Relaxed structures: SnCl3

Hydrostatic pressure was applied to SnCl3. The atoms and the lattice relaxed at each pressure.

SnCl3 (C2/m), relaxed in r2SCAN+D3(BJ) (our DFT code):
{"group": "C2/m", "cell": {"a": 6.501, "b": 11.231, "c": 7.789, "beta": 105.14}, "sites": [["Cl", "4i", 0.2346, 0, 0.704], ["Cl", "8j", 0.2344, 0.3325, 0.7106], ["Sn", "4i", 0.0648, 0, 0.1867]]}

SnCl3 (C2/m), relaxed in rVV10 (our DFT code):
{"group": "C2/m", "cell": {"a": 6.433, "b": 11.103, "c": 7.727, "beta": 104.57}, "sites": [["Cl", "4i", 0.2406, 0, 0.6973], ["Cl", "8j", 0.2259, 0.3271, 0.7095], ["Sn", "4i", 0.0684, 0, 0.1905]]}

SnCl3 (C2/m), relaxed in LDA (VASP):
{"group": "C2/m", "cell": {"a": 6.258, "b": 10.78, "c": 7.509, "beta": 104.03}, "sites": [["Cl", "4i", 0.2406, 0, 0.6898], ["Cl", "8j", 0.2234, 0.3255, 0.707], ["Sn", "4i", 0.0687, 0, 0.1915]]}

SnCl3 (C2/m), relaxed in HSE06+D3 (VASP):
{"group": "C2/m", "cell": {"a": 6.694, "b": 11.605, "c": 8.123, "beta": 107.44}, "sites": [["Cl", "4i", 0.236, 0, 0.7267], ["Cl", "8j", 0.2468, 0.3387, 0.7097], ["Sn", "4i", 0.0582, 0, 0.181]]}

SnCl3 (C2/m), relaxed in PBEsol+D3 (SIESTA):
{"group": "C2/m", "cell": {"a": 6.213, "b": 10.678, "c": 7.187, "beta": 100.66}, "sites": [["Cl", "4i", 0.2381, 0, 0.6719], ["Cl", "8j", 0.2085, 0.3199, 0.7217], ["Sn", "4i", 0.082, 0, 0.195]]}

SnCl3 (C2/m), at 2 GPa, relaxed in r2SCAN+D3(BJ) (our DFT code) (doubtful: the cells may differ in a second way, such as a distortion that only some of them made, so their differences needn't come from the stated change):
{"group": "C2/m", "cell": {"a": 5.937, "b": 10.108, "c": 7.523, "beta": 99.14}, "sites": [["Cl", "4i", 0.2423, 0, 0.3876], ["Cl", "8j", 0.1923, 0.3236, 0.211], ["Sn", "4i", 0.0752, 0, 0.8326]]}

SnCl3 (C2/m), at 2 GPa, relaxed in rVV10 (our DFT code) (doubtful: the cells may differ in a second way, such as a distortion that only some of them made, so their differences needn't come from the stated change):
{"group": "C2/m", "cell": {"a": 5.931, "b": 10.078, "c": 7.543, "beta": 99.37}, "sites": [["Cl", "4i", 0.2454, 0, 0.3927], ["Cl", "8j", 0.1819, 0.3209, 0.2118], ["Sn", "4i", 0.0787, 0, 0.8311]]}

SnCl3 (C2/m), at 2 GPa, relaxed in HSE06+D3 (VASP) (doubtful: the cells may differ in a second way, such as a distortion that only some of them made, so their differences needn't come from the stated change):
{"group": "C2/m", "cell": {"a": 5.973, "b": 10.394, "c": 7.569, "beta": 98.6}, "sites": [["Cl", "4i", 0.2445, 0, 0.3809], ["Cl", "8j", 0.2048, 0.3269, 0.2125], ["Sn", "4i", 0.0715, 0, 0.8326]]}

SnCl3 (C2/m), at 2 GPa, relaxed in PBEsol+D3 (SIESTA) (doubtful: the cells may differ in a second way, such as a distortion that only some of them made, so their differences needn't come from the stated change):
{"group": "C2/m", "cell": {"a": 5.799, "b": 9.751, "c": 7.257, "beta": 98.39}, "sites": [["Cl", "4i", 0.2472, 0, 0.3983], ["Cl", "8j", 0.1664, 0.3169, 0.2118], ["Sn", "4i", 0.0839, 0, 0.8284]]}

SnCl3 (C2/m), at 4 GPa, relaxed in r2SCAN+D3(BJ) (our DFT code) (doubtful: the cells may differ in a second way, such as a distortion that only some of them made, so their differences needn't come from the stated change):
{"group": "C2/m", "cell": {"a": 6.223, "b": 10.378, "c": 6.229, "beta": 99.22}, "sites": [["Cl", "4i", 0.2303, 0, 0.6546], ["Cl", "8j", 0.1708, 0.317, 0.7547], ["Sn", "4i", 0.1145, 0, 0.2126]]}

SnCl3 (C2/m), at 4 GPa, relaxed in rVV10 (our DFT code) (doubtful: the cells may differ in a second way, such as a distortion that only some of them made, so their differences needn't come from the stated change):
{"group": "C2/m", "cell": {"a": 6.306, "b": 10.366, "c": 6.193, "beta": 99.65}, "sites": [["Cl", "4i", 0.2324, 0, 0.6572], ["Cl", "8j", 0.1589, 0.3139, 0.7572], ["Sn", "4i", 0.1244, 0, 0.2168]]}

SnCl3 (C2/m), at 4 GPa, relaxed in PBEsol+D3 (SIESTA) (doubtful: the cells may differ in a second way, such as a distortion that only some of them made, so their differences needn't come from the stated change):
{"group": "C2/m", "cell": {"a": 6.189, "b": 10.091, "c": 6.024, "beta": 98.48}, "sites": [["Cl", "4i", 0.2351, 0, 0.6548], ["Cl", "8j", 0.1473, 0.3109, 0.7604], ["Sn", "4i", 0.1296, 0, 0.214]]}

SnCl3 (C2/m), at 6 GPa, relaxed in r2SCAN+D3(BJ) (our DFT code) (doubtful: the cells may differ in a second way, such as a distortion that only some of them made, so their differences needn't come from the stated change):
{"group": "C2/m", "cell": {"a": 6.207, "b": 10.091, "c": 6.038, "beta": 98.73}, "sites": [["Cl", "4i", 0.2296, 0, 0.6526], ["Cl", "8j", 0.1544, 0.3148, 0.76], ["Sn", "4i", 0.124, 0, 0.2146]]}

SnCl3 (C2/m), at 6 GPa, relaxed in rVV10 (our DFT code) (doubtful: the cells may differ in a second way, such as a distortion that only some of them made, so their differences needn't come from the stated change):
{"group": "C2/m", "cell": {"a": 6.278, "b": 10.076, "c": 6.037, "beta": 98.6}, "sites": [["Cl", "4i", 0.2309, 0, 0.6547], ["Cl", "8j", 0.1432, 0.3119, 0.7621], ["Sn", "4i", 0.1327, 0, 0.2159]]}

SnCl3 (C2/m), at 6 GPa, relaxed in PBEsol+D3 (SIESTA) (doubtful: the cells may differ in a second way, such as a distortion that only some of them made, so their differences needn't come from the stated change):
{"group": "C2/m", "cell": {"a": 6.166, "b": 9.825, "c": 5.904, "beta": 98.07}, "sites": [["Cl", "4i", 0.2352, 0, 0.6547], ["Cl", "8j", 0.1356, 0.3085, 0.7633], ["Sn", "4i", 0.1352, 0, 0.2139]]}

SnCl3 (C2/m), at 8 GPa, relaxed in r2SCAN+D3(BJ) (our DFT code) (doubtful: the cells may differ in a second way, such as a distortion that only some of them made, so their differences needn't come from the stated change):
{"group": "C2/m", "cell": {"a": 6.187, "b": 9.859, "c": 5.925, "beta": 98.29}, "sites": [["Cl", "4i", 0.2295, 0, 0.6511], ["Cl", "8j", 0.1438, 0.313, 0.7629], ["Sn", "4i", 0.1291, 0, 0.2146]]}

SnCl3 (C2/m), at 8 GPa, relaxed in rVV10 (our DFT code) (doubtful: the cells may differ in a second way, such as a distortion that only some of them made, so their differences needn't come from the stated change):
{"group": "C2/m", "cell": {"a": 6.25, "b": 9.863, "c": 5.935, "beta": 98.11}, "sites": [["Cl", "4i", 0.2309, 0, 0.6536], ["Cl", "8j", 0.1344, 0.31, 0.764], ["Sn", "4i", 0.1368, 0, 0.2149]]}

SnCl3 (C2/m), at 8 GPa, relaxed in LDA (VASP) (doubtful: the cells may differ in a second way, such as a distortion that only some of them made, so their differences needn't come from the stated change):
{"group": "C2/m", "cell": {"a": 6.098, "b": 9.565, "c": 5.834, "beta": 97.3}, "sites": [["Cl", "4i", 0.2325, 0, 0.6475], ["Cl", "8j", 0.1318, 0.3084, 0.7656], ["Sn", "4i", 0.1336, 0, 0.2131]]}

SnCl3 (C2/m), at 8 GPa, relaxed in HSE06+D3 (VASP) (doubtful: the cells may differ in a second way, such as a distortion that only some of them made, so their differences needn't come from the stated change):
{"group": "C2/m", "cell": {"a": 6.045, "b": 9.93, "c": 6.079, "beta": 96.19}, "sites": [["Cl", "4i", 0.2294, 0, 0.6444], ["Cl", "8j", 0.1526, 0.3138, 0.7624], ["Sn", "4i", 0.1218, 0, 0.2063]]}

SnCl3 (C2/m), at 8 GPa, relaxed in PBEsol+D3 (SIESTA) (doubtful: the cells may differ in a second way, such as a distortion that only some of them made, so their differences needn't come from the stated change):
{"group": "C2/m", "cell": {"a": 6.141, "b": 9.613, "c": 5.814, "beta": 97.61}, "sites": [["Cl", "4i", 0.2355, 0, 0.6538], ["Cl", "8j", 0.1275, 0.3064, 0.7649], ["Sn", "4i", 0.1385, 0, 0.2126]]}
